Relaxed structures from a DFT study of C at the coincidence interface of Al(111) with Al2-terminated α-Al2O3(0001)

They can include metastable forms and reference structures, such as a clean host or a free molecule. Learned potentials proposed many of the starting structures, and made any amorphous part.

A periodic cell (Al256C), relaxed in r2SCAN:
257
Lattice="15.9786 0 0 0 15.9786 0 0 0 15.9786" pbc="T T T"
Al 7.993 0 0
Al 9.977 1.999 -0.001
Al 4.025 4.019 0.005
Al 7.994 3.996 0.002
Al 11.969 4.004 -0.001
Al 6.004 5.999 0.001
Al 9.985 5.996 0.002
Al 13.971 6.002 0
Al 0.002 7.997 -0.002
Al 4.001 7.994 -0.001
Al 7.992 7.992 0.001
Al 11.976 7.994 0.001
Al 2 9.982 0
Al 9.984 9.983 -0.001
Al 4.004 11.97 -0.001
Al 9.982 13.978 -0.001
Al 13.95 13.958 0.004
C 1.001 0.998 0.999
Al 9.977 -0.001 1.999
Al 4.045 2.011 2.011
Al 7.993 1.998 1.998
Al 11.955 2.002 2.002
Al 2.013 4.04 2.01
Al 6.008 4 2
Al 9.982 3.999 1.999
Al 13.95 4.018 1.994
Al 4.004 6.006 1.999
Al 7.992 5.997 2.002
Al 11.972 6.003 2.002
Al 15.976 6.012 2.002
Al 2 7.995 1.999
Al 6 7.992 2.002
Al 9.984 7.993 1.999
Al 13.98 7.993 2.002
Al 0.002 9.98 2
Al 4.001 9.983 1.999
Al 7.992 9.985 1.997
Al 11.976 9.983 1.998
Al 2.005 11.963 2.003
Al 6.004 11.977 1.998
Al 9.985 11.981 1.996
Al 13.971 11.975 1.999
Al 15.959 13.94 2.012
Al 4.025 13.957 1.994
Al 7.994 13.981 1.997
Al 11.969 13.972 2
Al 6.015 15.974 2.002
Al 13.929 15.962 2.014
Al 15.86 2.096 2.096
Al 2.108 15.875 2.102
Al 4.025 0.004 4.019
Al 7.994 0.001 3.996
Al 11.969 -0.001 4.005
Al 2.013 2.01 4.04
Al 6.008 2 4
Al 9.982 1.999 3.999
Al 13.95 1.994 4.018
Al 0.003 4.018 4.018
Al 4.01 4.009 4.009
Al 7.989 3.998 3.998
Al 11.976 3.998 3.998
Al 1.997 6.003 4.005
Al 5.996 5.997 3.996
Al 9.985 5.993 3.998
Al 13.977 5.999 3.999
Al -0.001 7.994 4
Al 3.995 7.991 3.997
Al 7.991 7.995 3.996
Al 11.982 7.991 3.999
Al 1.998 9.98 4
Al 5.992 9.988 3.999
Al 9.985 9.986 3.998
Al 13.978 9.986 4
Al 4.001 11.98 4.001
Al 7.989 11.983 3.996
Al 11.983 11.982 3.996
Al 15.976 11.973 4.005
Al 1.996 13.955 4.021
Al 5.998 13.978 3.999
Al 9.987 13.982 3.995
Al 13.966 13.969 4.008
Al 15.959 15.964 4.037
Al 6.004 0.001 6
Al 9.985 0.002 5.996
Al 13.971 -0.001 6.002
Al 4.004 1.999 6.007
Al 7.992 2.002 5.997
Al 11.972 2.002 6.003
Al 15.976 2.002 6.012
Al 1.997 4.005 6.003
Al 5.996 3.995 5.998
Al 9.985 3.998 5.993
Al 13.977 3.999 6
Al 3.994 5.998 5.998
Al 7.99 5.994 5.995
Al 11.984 5.996 5.996
Al 15.976 6.006 6.006
Al 1.998 7.994 6
Al 5.99 7.994 5.993
Al 9.987 7.992 5.994
Al 13.979 7.994 5.995
Al 3.998 9.988 5.996
Al 7.989 9.99 5.994
Al 11.985 9.991 5.994
Al 15.975 9.984 6
Al 2 11.972 6.004
Al 5.988 11.982 5.995
Al 9.989 11.982 5.995
Al 13.979 11.981 5.996
Al 4.001 13.976 5.996
Al 7.989 13.981 5.994
Al 11.983 13.98 5.995
Al 15.976 13.972 6.003
Al 2.005 15.974 6.014
Al 4.001 -0.001 7.994
Al 7.992 0.001 7.992
Al 11.976 0 7.994
Al 2 1.998 7.995
Al 6 2.002 7.992
Al 9.984 1.999 7.994
Al 13.98 2.001 7.993
Al -0.001 4 7.994
Al 3.995 3.997 7.991
Al 7.991 3.995 7.995
Al 11.982 3.999 7.992
Al 1.998 6 7.995
Al 5.99 5.993 7.994
Al 9.987 5.994 7.993
Al 13.979 5.995 7.994
Al -0.001 7.993 7.993
Al 3.995 7.992 7.993
Al 7.986 7.994 7.994
Al 11.982 7.993 7.993
Al 1.998 9.985 7.992
Al 5.993 9.987 7.989
Al 9.99 9.987 7.99
Al 13.978 9.987 7.989
Al 3.998 11.98 7.989
Al 7.989 11.982 7.987
Al 11.985 11.983 7.985
Al 15.975 11.977 7.992
Al 1.998 13.977 7.997
Al 5.992 13.977 7.988
Al 9.985 13.979 7.99
Al 13.978 13.977 7.991
Al 0.002 15.977 7.997
Al 2 -0.001 9.982
Al 9.984 -0.001 9.983
Al 0.002 2 9.98
Al 4.001 1.999 9.983
Al 7.992 1.997 9.985
Al 11.976 1.998 9.983
Al 1.998 4 9.98
Al 5.992 3.999 9.989
Al 9.985 3.998 9.987
Al 13.978 4 9.986
Al 3.998 5.996 9.988
Al 7.989 5.994 9.99
Al 11.985 5.993 9.991
Al 15.975 6 9.985
Al 1.998 7.992 9.985
Al 5.993 7.989 9.988
Al 9.99 7.99 9.987
Al 13.978 7.989 9.987
Al -0.001 9.984 9.984
Al 3.995 9.984 9.984
Al 7.986 9.982 9.983
Al 11.982 9.983 9.984
Al 1.998 11.976 9.982
Al 5.99 11.983 9.982
Al 9.987 11.983 9.984
Al 13.979 11.981 9.983
Al -0.001 13.977 9.983
Al 3.995 13.979 9.986
Al 7.991 13.981 9.982
Al 11.982 13.977 9.985
Al 6 15.975 9.985
Al 13.98 15.975 9.984
Al 4.004 -0.001 11.97
Al 2.005 2.003 11.963
Al 6.004 1.997 11.977
Al 9.985 1.996 11.981
Al 13.971 1.999 11.975
Al 4.001 4.001 11.98
Al 7.989 3.996 11.983
Al 11.983 3.996 11.982
Al 15.976 4.005 11.974
Al 2 6.004 11.973
Al 5.988 5.995 11.982
Al 9.989 5.995 11.982
Al 13.978 5.996 11.981
Al 3.998 7.989 11.981
Al 7.988 7.986 11.983
Al 11.985 7.985 11.983
Al 15.975 7.992 11.977
Al 1.998 9.982 11.976
Al 5.99 9.982 11.984
Al 9.987 9.984 11.983
Al 13.979 9.982 11.982
Al 3.994 11.979 11.979
Al 7.99 11.982 11.982
Al 11.984 11.981 11.981
Al 15.976 11.97 11.97
Al 1.997 13.972 11.974
Al 5.996 13.981 11.979
Al 9.985 13.979 11.984
Al 13.976 13.977 11.977
Al 7.992 15.975 11.98
Al 11.972 15.974 11.973
Al 15.976 15.975 11.965
Al 15.959 2.012 13.94
Al 2.013 15.966 13.936
Al 9.982 -0.001 13.978
Al 13.95 0.004 13.959
Al 4.025 1.994 13.957
Al 7.994 1.997 13.981
Al 11.969 2 13.972
Al 1.996 4.021 13.956
Al 5.998 3.998 13.979
Al 9.987 3.995 13.982
Al 13.966 4.008 13.969
Al 4 5.996 13.976
Al 7.989 5.994 13.981
Al 11.983 5.995 13.98
Al 15.976 6.003 13.972
Al 1.998 7.997 13.977
Al 5.992 7.988 13.978
Al 9.985 7.99 13.979
Al 13.978 7.991 13.977
Al -0.001 9.983 13.977
Al 3.995 9.986 13.98
Al 7.991 9.982 13.981
Al 11.982 9.985 13.977
Al 1.997 11.973 13.972
Al 5.996 11.979 13.981
Al 9.985 11.984 13.979
Al 13.976 11.977 13.978
Al 0.003 13.958 13.958
Al 4.009 13.968 13.968
Al 7.989 13.979 13.979
Al 11.976 13.978 13.978
Al 6.008 15.977 13.977
Al 2.108 2.102 15.875
Al 15.859 15.88 15.88
Al 6.015 2.002 15.975
Al 13.929 2.014 15.962
Al 15.959 4.036 15.964
Al 2.005 6.014 15.974
Al 6 9.984 15.975
Al 13.98 9.984 15.975
Al 7.992 11.98 15.975
Al 11.972 11.973 15.974
Al 15.976 11.965 15.975
Al 2.013 13.936 15.967
Al 6.008 13.976 15.977
Al 4.045 15.965 15.966
Al 11.955 15.975 15.975

A periodic cell (Al112CO48), relaxed in r2SCAN with the first 32 atoms held:
161
Lattice="8.4746 4.8928 0 -8.4746 4.8928 0 0 0 24.939" pbc="T T T"
Al 4.231 2.443 0.05
Al -0.007 4.89 0.05
Al 8.468 4.89 0.05
Al 4.231 7.336 0.05
O -1.29 0.753 21.197
O -5.527 3.199 21.197
O -2.948 3.177 21.197
O 2.947 3.199 21.197
O -0.02 3.4 21.197
O -7.185 5.623 21.197
O -1.29 5.646 21.197
O 1.29 5.623 21.197
O -4.257 5.847 21.197
O 4.218 5.847 21.197
O -2.948 8.069 21.197
O -0.02 8.293 21.197
Al 1.406 2.443 21.982
Al -2.832 4.89 21.982
Al 5.643 4.89 21.982
Al 1.406 7.336 21.982
Al 4.231 2.443 22.5
Al -0.007 4.89 22.5
Al 8.468 4.89 22.5
Al 4.231 7.336 22.5
Al 1.406 2.443 24.58
Al -2.832 4.89 24.58
Al 5.643 4.89 24.58
Al 1.406 7.336 24.58
Al -1.419 2.443 24.854
Al -5.656 4.89 24.854
Al 2.818 4.89 24.854
Al -1.419 7.336 24.854
Al 2.789 1.622 2.212
Al 0.006 1.651 2.217
Al 1.423 4.046 2.219
Al -4.226 4.098 2.221
Al -1.45 4.071 2.213
Al 4.245 4.099 2.216
Al 7.027 4.074 2.219
Al -2.812 6.497 2.216
Al 0.009 6.547 2.216
Al 2.787 6.52 2.214
Al 5.66 6.496 2.215
Al 1.424 8.939 2.216
Al -5.653 3.263 4.513
Al -2.831 3.254 4.511
Al -0.011 3.255 4.511
Al 2.826 3.262 4.512
Al -7.072 5.699 4.5
Al -4.253 5.704 4.505
Al -1.411 5.703 4.503
Al 1.407 5.702 4.508
Al 4.228 5.708 4.497
Al 7.058 5.706 4.516
Al -2.828 8.142 4.508
Al -0.011 8.146 4.504
Al -1.415 2.441 6.8
Al 1.417 2.443 6.803
Al -5.661 4.892 6.791
Al -2.831 4.89 6.802
Al 0.005 4.891 6.807
Al 2.83 4.894 6.795
Al 5.646 4.878 6.801
Al -4.239 7.336 6.809
Al -1.415 7.324 6.79
Al 1.411 7.334 6.808
Al 4.229 7.342 6.805
Al -0.004 9.774 6.805
Al 0.016 1.607 9.071
Al -4.269 4.086 9.073
Al -1.415 4.098 9.075
Al 1.432 4.087 9.073
Al 4.221 4.059 9.108
Al -5.639 6.518 9.113
Al -2.835 6.53 9.113
Al 0.003 6.509 9.116
Al 2.822 6.53 9.121
Al 5.62 6.506 9.077
Al -1.415 8.932 9.072
Al 1.4 8.963 9.12
Al -2.844 3.285 11.302
Al 0.036 3.252 11.301
Al 7.03 5.67 11.295
Al -5.682 3.299 11.431
Al 2.77 3.266 11.435
Al 5.673 3.295 11.435
Al 4.204 5.641 11.421
Al -6.994 5.711 11.42
Al -4.219 5.656 11.438
Al 1.461 5.705 11.432
Al -1.459 5.759 11.42
Al -0.025 8.107 11.431
C -1.411 2.435 12.367
Al 4.228 2.444 13.476
Al -0.001 4.999 13.486
Al 4.132 7.287 13.486
Al 0.083 9.732 13.486
Al -5.615 4.896 13.809
Al 2.804 4.852 13.808
Al -1.446 7.37 13.809
Al -1.42 2.445 14.22
O 0.011 1.479 14.824
O -4.217 3.928 14.767
O 4.22 3.939 14.792
O -7.172 4.141 14.795
O 1.264 4.126 14.767
O -1.299 4.166 14.822
O 7.17 4.173 14.765
O -0.012 6.401 14.797
O -5.533 6.581 14.792
O -2.944 6.599 14.792
O 2.925 6.578 14.797
O 5.504 6.581 14.823
Al 1.435 2.444 15.568
Al -2.845 4.916 15.568
Al 5.628 4.867 15.568
Al 1.406 7.338 15.556
Al 4.231 2.444 16.097
Al -0.006 4.897 16.119
Al 4.224 7.334 16.119
Al -0.001 9.779 16.119
O 1.408 0.951 16.938
O 0.11 3.191 16.93
O 2.696 3.187 16.924
O -2.83 3.395 16.93
O 5.642 3.401 16.924
O -4.12 5.637 16.924
O -1.539 5.638 16.938
O 4.349 5.635 16.938
O 6.938 5.639 16.93
O 1.403 5.843 16.929
O 0.114 8.086 16.928
O 2.701 8.081 16.929
Al -1.419 2.444 17.739
Al -5.654 4.89 17.715
Al 2.817 4.889 17.715
Al -1.42 7.339 17.715
Al 1.405 2.44 18.225
Al -2.828 4.892 18.225
Al 5.64 4.892 18.225
Al 1.406 7.336 18.223
O -2.709 1.694 19.066
O -0.125 1.701 19.066
O -1.423 3.936 19.066
O -6.946 4.14 19.063
O -4.361 4.147 19.06
O 1.527 4.139 19.061
O 4.111 4.145 19.062
O -5.658 6.382 19.062
O 2.813 6.382 19.062
O -2.711 6.589 19.062
O -0.125 6.595 19.062
O -1.424 8.83 19.06
Al 4.231 2.443 19.842
Al -0.005 4.891 19.842
Al 4.229 7.337 19.841
Al -0.006 9.781 19.841
Al -1.419 2.443 20.383
Al -5.656 4.89 20.373
Al 2.819 4.889 20.373
Al -1.42 7.336 20.373

A periodic cell (Al112CO48), relaxed in r2SCAN with the first 32 atoms held:
161
Lattice="8.4746 4.8928 0 -8.4746 4.8928 0 0 0 24.939" pbc="T T T"
Al 4.231 2.443 0.05
Al -0.007 4.89 0.05
Al 8.468 4.89 0.05
Al 4.231 7.336 0.05
O -1.29 0.753 21.197
O -5.527 3.199 21.197
O -2.948 3.177 21.197
O 2.947 3.199 21.197
O -0.02 3.4 21.197
O -7.185 5.623 21.197
O -1.29 5.646 21.197
O 1.29 5.623 21.197
O -4.257 5.847 21.197
O 4.218 5.847 21.197
O -2.948 8.069 21.197
O -0.02 8.293 21.197
Al 1.406 2.443 21.982
Al -2.832 4.89 21.982
Al 5.643 4.89 21.982
Al 1.406 7.336 21.982
Al 4.231 2.443 22.5
Al -0.007 4.89 22.5
Al 8.468 4.89 22.5
Al 4.231 7.336 22.5
Al 1.406 2.443 24.58
Al -2.832 4.89 24.58
Al 5.643 4.89 24.58
Al 1.406 7.336 24.58
Al -1.419 2.443 24.854
Al -5.656 4.89 24.854
Al 2.818 4.89 24.854
Al -1.419 7.336 24.854
Al 2.759 1.632 2.208
Al -0.022 1.659 2.216
Al -4.253 4.105 2.221
Al -1.478 4.081 2.207
Al 1.396 4.055 2.224
Al 4.216 4.106 2.219
Al 6.997 4.084 2.212
Al -2.84 6.505 2.218
Al 2.76 6.529 2.209
Al 5.634 6.504 2.217
Al -0.019 6.555 2.219
Al 1.396 8.948 2.218
Al 1.35 0.823 4.497
Al -2.878 3.267 4.512
Al -0.064 3.268 4.505
Al 2.774 3.272 4.517
Al 5.595 3.262 4.509
Al -4.302 5.717 4.502
Al -1.459 5.718 4.503
Al 1.36 5.718 4.509
Al 4.178 5.718 4.499
Al 7.01 5.718 4.516
Al -0.061 8.164 4.505
Al 2.773 8.17 4.51
Al -1.482 2.459 6.806
Al 1.334 2.463 6.812
Al 4.161 2.46 6.811
Al -5.748 4.925 6.777
Al -2.901 4.911 6.793
Al -0.06 4.914 6.798
Al 2.751 4.904 6.804
Al 5.571 4.894 6.803
Al 8.399 4.91 6.818
Al -1.482 7.348 6.794
Al 1.341 7.357 6.809
Al 4.156 7.359 6.798
Al -4.405 4.13 9.019
Al -0.107 1.644 9.131
Al 2.717 1.657 9.13
Al -1.475 4.123 9.055
Al 1.323 4.094 9.118
Al 4.124 4.063 9.106
Al 6.968 4.068 9.083
Al -2.921 6.543 9.116
Al -0.091 6.531 9.109
Al 5.524 6.516 9.063
Al 2.729 6.553 9.106
Al 1.302 8.993 9.145
Al -2.975 3.429 11.128
Al 1.345 0.854 11.428
Al -0.231 3.236 11.438
Al 5.593 3.303 11.417
Al 4.082 5.624 11.385
Al -4.339 5.719 11.423
Al 1.368 5.726 11.39
Al 6.896 5.688 11.368
Al -1.532 5.777 11.447
Al -0.096 8.103 11.428
Al 2.617 3.291 11.491
Al 2.741 8.178 11.474
C -1.907 2.454 12.441
Al -3.975 2.383 13.377
Al 4.207 2.464 13.482
Al 0.053 4.992 13.493
Al 0.097 9.655 13.488
Al -5.567 4.861 13.814
Al 2.856 4.94 13.838
Al -1.434 7.347 13.82
Al -1.372 2.453 14.232
O -4.148 3.914 14.72
O 0.038 1.484 14.802
O 4.245 3.94 14.792
O -7.139 4.134 14.789
O 1.302 4.146 14.782
O -1.26 4.165 14.84
O 7.196 4.159 14.777
O 0.01 6.402 14.796
O -5.513 6.574 14.787
O -2.928 6.597 14.789
O 2.956 6.571 14.807
O 5.553 6.559 14.878
Al 1.442 7.327 15.548
Al 1.46 2.451 15.561
Al 5.656 4.849 15.591
Al -2.816 4.91 15.57
Al -8.454 4.883 16.123
Al 0.017 4.898 16.124
Al -4.225 7.33 16.098
Al 4.231 7.316 16.08
O 1.424 0.949 16.931
O 0.127 3.186 16.931
O 2.714 3.181 16.924
O -2.821 3.394 16.927
O 5.657 3.393 16.927
O -4.107 5.63 16.917
O -1.524 5.638 16.939
O 4.365 5.624 16.949
O 6.962 5.628 16.94
O 1.416 5.843 16.939
O 0.132 8.085 16.93
O 2.721 8.083 16.918
Al -1.411 2.442 17.736
Al -5.64 4.885 17.711
Al 2.832 4.886 17.716
Al -1.403 7.335 17.718
Al 1.414 2.437 18.223
Al -2.82 4.886 18.223
Al 5.648 4.891 18.234
Al 1.417 7.334 18.219
O -2.701 1.694 19.069
O -0.116 1.699 19.067
O -1.415 3.933 19.065
O -6.938 4.138 19.061
O -4.354 4.147 19.06
O 1.535 4.137 19.061
O 4.119 4.142 19.067
O -5.651 6.379 19.06
O 2.821 6.382 19.064
O -2.705 6.585 19.062
O -0.118 6.594 19.064
O -1.418 8.826 19.064
Al 0.001 4.89 19.84
Al -4.239 7.333 19.842
Al 4.234 7.337 19.839
Al -0.001 9.779 19.84
Al -1.416 2.443 20.381
Al -5.654 4.889 20.37
Al 2.821 4.888 20.372
Al -1.418 7.335 20.373

A periodic cell (Al112CO48), relaxed in r2SCAN with the first 32 atoms held:
161
Lattice="8.4746 4.8928 0 -8.4746 4.8928 0 0 0 24.939" pbc="T T T"
Al 4.231 2.443 0.05
Al -0.007 4.89 0.05
Al 8.468 4.89 0.05
Al 4.231 7.336 0.05
O -1.29 0.753 21.197
O -5.527 3.199 21.197
O -2.948 3.177 21.197
O 2.947 3.199 21.197
O -0.02 3.4 21.197
O -7.185 5.623 21.197
O -1.29 5.646 21.197
O 1.29 5.623 21.197
O -4.257 5.847 21.197
O 4.218 5.847 21.197
O -2.948 8.069 21.197
O -0.02 8.293 21.197
Al 1.406 2.443 21.982
Al -2.832 4.89 21.982
Al 5.643 4.89 21.982
Al 1.406 7.336 21.982
Al 4.231 2.443 22.5
Al -0.007 4.89 22.5
Al 8.468 4.89 22.5
Al 4.231 7.336 22.5
Al 1.406 2.443 24.58
Al -2.832 4.89 24.58
Al 5.643 4.89 24.58
Al 1.406 7.336 24.58
Al -1.419 2.443 24.854
Al -5.656 4.89 24.854
Al 2.818 4.89 24.854
Al -1.419 7.336 24.854
Al -0.014 1.65 2.219
Al 2.767 1.625 2.212
Al 1.398 4.046 2.22
Al -4.253 4.099 2.223
Al -1.472 4.072 2.209
Al 4.221 4.098 2.222
Al 7.002 4.075 2.216
Al -2.836 6.492 2.22
Al -0.016 6.543 2.221
Al 2.761 6.521 2.214
Al 5.637 6.494 2.219
Al 1.398 8.941 2.22
Al 1.37 0.807 4.514
Al 5.61 3.245 4.511
Al -2.87 3.253 4.501
Al -0.046 3.253 4.513
Al 2.795 3.262 4.512
Al -4.288 5.701 4.515
Al -1.452 5.698 4.512
Al 1.369 5.699 4.52
Al 4.184 5.707 4.505
Al 7.024 5.704 4.522
Al -0.051 8.143 4.504
Al 2.779 8.154 4.518
Al -1.484 2.45 6.788
Al 1.369 2.448 6.807
Al 4.184 2.436 6.83
Al -5.714 4.89 6.811
Al -2.89 4.881 6.816
Al -0.054 4.882 6.818
Al 2.769 4.894 6.816
Al 5.593 4.881 6.803
Al 8.421 4.867 6.803
Al -1.471 7.304 6.792
Al 1.351 7.33 6.83
Al 4.162 7.347 6.794
Al -0.063 1.616 8.995
Al 5.536 6.551 9.046
Al 2.753 1.627 9.134
Al -4.351 4.079 9.132
Al -1.494 4.056 9.119
Al 1.349 4.064 9.117
Al 4.161 4.063 9.121
Al -2.894 6.497 9.141
Al -0.076 6.473 9.146
Al 2.756 6.529 9.138
Al -1.464 8.896 9.055
Al 1.322 8.964 9.158
Al 6.786 5.606 11.151
Al 1.305 0.894 11.44
Al 5.598 3.241 11.426
Al -2.934 3.298 11.389
Al -0.106 3.257 11.379
Al 2.724 3.282 11.438
Al 1.412 5.711 11.436
Al 4.137 5.653 11.434
Al -4.355 5.67 11.453
Al -1.547 5.682 11.478
Al -0.081 8.037 11.463
Al 2.667 8.219 11.491
C -0.47 1.561 12.404
Al 4.195 2.442 13.494
Al 0.007 5.003 13.496
Al 4.225 7.335 13.474
Al -0.01 9.733 13.505
Al 2.811 4.891 13.833
Al -1.461 7.351 13.816
Al -5.631 4.88 13.854
Al -1.355 2.397 13.979
O -4.229 3.934 14.788
O 4.223 3.939 14.784
O -1.28 4.123 14.757
O 1.288 4.142 14.783
O -7.178 4.156 14.786
O 7.159 4.166 14.752
O -0.011 6.404 14.799
O -5.541 6.58 14.798
O -2.948 6.587 14.785
O 2.945 6.592 14.788
O 5.556 6.574 14.76
O 0.002 1.498 14.957
Al -2.814 4.887 15.544
Al 1.428 2.453 15.593
Al 5.637 4.881 15.557
Al 1.411 7.349 15.553
Al 0.012 0.028 16.142
Al 0.013 4.889 16.115
Al -4.234 7.33 16.108
Al 4.232 7.34 16.103
O 2.711 3.189 16.931
O -2.82 3.392 16.914
O 5.648 3.396 16.918
O -4.109 5.635 16.929
O -1.529 5.628 16.915
O 4.36 5.642 16.918
O 1.413 5.85 16.926
O 0.12 8.095 16.924
O 2.706 8.084 16.926
O 1.431 0.95 16.973
O 0.129 3.213 16.96
O 6.931 5.626 16.951
Al -1.41 2.445 17.719
Al -5.639 4.888 17.722
Al 2.828 4.894 17.71
Al -1.412 7.336 17.704
Al 1.416 2.442 18.239
Al -2.824 4.89 18.213
Al 5.652 4.893 18.221
Al 1.413 7.339 18.219
O -2.708 1.697 19.065
O -0.122 1.701 19.07
O -1.423 3.938 19.063
O -6.94 4.135 19.07
O -4.355 4.146 19.058
O 1.538 4.143 19.069
O 4.121 4.149 19.058
O -5.648 6.384 19.075
O 2.821 6.383 19.059
O -2.702 6.587 19.056
O -0.12 6.592 19.055
O -1.419 8.825 19.063
Al -0.003 4.89 19.837
Al -4.236 7.338 19.84
Al 4.233 7.337 19.839
Al -0.003 9.78 19.84
Al -1.419 2.443 20.372
Al -5.654 4.891 20.373
Al 2.82 4.889 20.369
Al -1.417 7.336 20.366

A periodic cell (Al112CO48), relaxed in r2SCAN with the first 32 atoms held:
161
Lattice="8.4746 4.8928 0 -8.4746 4.8928 0 0 0 24.939" pbc="T T T"
Al 4.231 2.443 0.05
Al -0.007 4.89 0.05
Al 8.468 4.89 0.05
Al 4.231 7.336 0.05
O -1.29 0.753 21.197
O -5.527 3.199 21.197
O -2.948 3.177 21.197
O 2.947 3.199 21.197
O -0.02 3.4 21.197
O -7.185 5.623 21.197
O -1.29 5.646 21.197
O 1.29 5.623 21.197
O -4.257 5.847 21.197
O 4.218 5.847 21.197
O -2.948 8.069 21.197
O -0.02 8.293 21.197
Al 1.406 2.443 21.982
Al -2.832 4.89 21.982
Al 5.643 4.89 21.982
Al 1.406 7.336 21.982
Al 4.231 2.443 22.5
Al -0.007 4.89 22.5
Al 8.468 4.89 22.5
Al 4.231 7.336 22.5
Al 1.406 2.443 24.58
Al -2.832 4.89 24.58
Al 5.643 4.89 24.58
Al 1.406 7.336 24.58
Al -1.419 2.443 24.854
Al -5.656 4.89 24.854
Al 2.818 4.89 24.854
Al -1.419 7.336 24.854
Al 2.791 1.624 2.227
Al 0.009 1.652 2.233
Al 1.424 4.048 2.225
Al -4.228 4.099 2.227
Al -1.446 4.073 2.23
Al 4.248 4.1 2.227
Al 7.028 4.071 2.224
Al -2.814 6.496 2.228
Al 0.011 6.546 2.229
Al 2.789 6.522 2.225
Al 5.659 6.496 2.231
Al 1.421 8.939 2.229
Al -5.653 3.263 4.529
Al -2.836 3.256 4.533
Al -0.004 3.26 4.534
Al 2.829 3.264 4.532
Al -7.07 5.698 4.529
Al -4.252 5.706 4.525
Al -1.411 5.706 4.532
Al 1.412 5.701 4.529
Al 4.229 5.709 4.529
Al 7.056 5.7 4.535
Al -2.829 8.142 4.527
Al -0.011 8.147 4.525
Al -1.41 2.443 6.772
Al 1.413 2.45 6.837
Al 4.234 2.445 6.84
Al -4.247 2.454 6.845
Al -5.662 4.894 6.826
Al -2.836 4.888 6.841
Al 0.007 4.893 6.843
Al 2.831 4.896 6.828
Al 5.656 4.88 6.838
Al -1.415 7.326 6.828
Al 1.41 7.333 6.838
Al -0.001 9.772 6.847
Al 0.047 1.592 9.111
Al -4.288 4.096 9.13
Al -1.409 4.136 9.113
Al 1.453 4.105 9.133
Al 4.232 4.063 9.148
Al 5.588 6.495 9.114
Al -1.409 8.917 9.135
Al 2.832 1.635 9.151
Al -2.841 6.527 9.153
Al 0.003 6.519 9.157
Al 2.818 6.526 9.159
Al 1.406 8.961 9.159
C -1.417 2.443 10.274
Al 2.791 3.276 11.444
Al 5.677 3.279 11.448
Al -4.243 5.669 11.447
Al 0.052 3.192 11.502
Al -2.798 3.341 11.502
Al 4.183 5.635 11.466
Al -6.98 5.697 11.467
Al 1.435 5.718 11.454
Al 6.971 5.692 11.499
Al -1.455 5.785 11.466
Al -0.002 8.123 11.456
Al 2.796 8.167 11.454
Al 4.233 2.443 13.498
Al -8.464 4.896 13.496
Al -0.022 4.901 13.496
Al 4.228 7.32 13.497
Al -1.418 2.444 13.849
Al -5.648 4.884 13.84
Al 2.81 4.887 13.841
Al -1.416 7.346 13.839
O -0.004 1.493 14.782
O -4.243 3.939 14.783
O 4.227 3.941 14.784
O -1.302 4.144 14.783
O 1.289 4.142 14.782
O 7.174 4.144 14.782
O -0.009 6.392 14.789
O -5.537 6.585 14.783
O -2.944 6.592 14.784
O 2.932 6.583 14.789
O 5.526 6.587 14.782
O 1.297 9.035 14.789
Al 1.409 2.443 15.547
Al -2.831 4.892 15.548
Al 5.642 4.889 15.548
Al 1.407 7.337 15.551
Al 4.231 2.444 16.107
Al -0.006 4.891 16.108
Al 8.47 4.889 16.108
Al 4.23 7.336 16.108
O 1.403 0.952 16.925
O 0.115 3.192 16.923
O 2.699 3.187 16.923
O -2.833 3.398 16.923
O 5.641 3.399 16.923
O -4.121 5.638 16.924
O -1.538 5.633 16.925
O 4.354 5.638 16.925
O 6.937 5.635 16.923
O 1.403 5.844 16.927
O 0.116 8.086 16.927
O 2.7 8.08 16.927
Al -1.418 2.444 17.706
Al -5.656 4.89 17.706
Al 2.819 4.89 17.706
Al -1.419 7.337 17.706
Al 1.406 2.443 18.214
Al -2.831 4.89 18.214
Al 5.643 4.891 18.214
Al 1.406 7.336 18.216
O -2.709 1.694 19.06
O -0.125 1.7 19.059
O -1.422 3.936 19.06
O -6.947 4.141 19.06
O -4.361 4.147 19.059
O 1.528 4.14 19.059
O 4.113 4.147 19.059
O -5.66 6.382 19.059
O 2.815 6.382 19.06
O -2.709 6.587 19.059
O -0.125 6.593 19.06
O -1.423 8.829 19.059
Al 4.231 2.443 19.835
Al -0.006 4.89 19.835
Al 8.468 4.89 19.835
Al 4.231 7.337 19.835
Al -1.419 2.443 20.365
Al -5.656 4.89 20.365
Al 2.818 4.889 20.365
Al -1.42 7.336 20.365
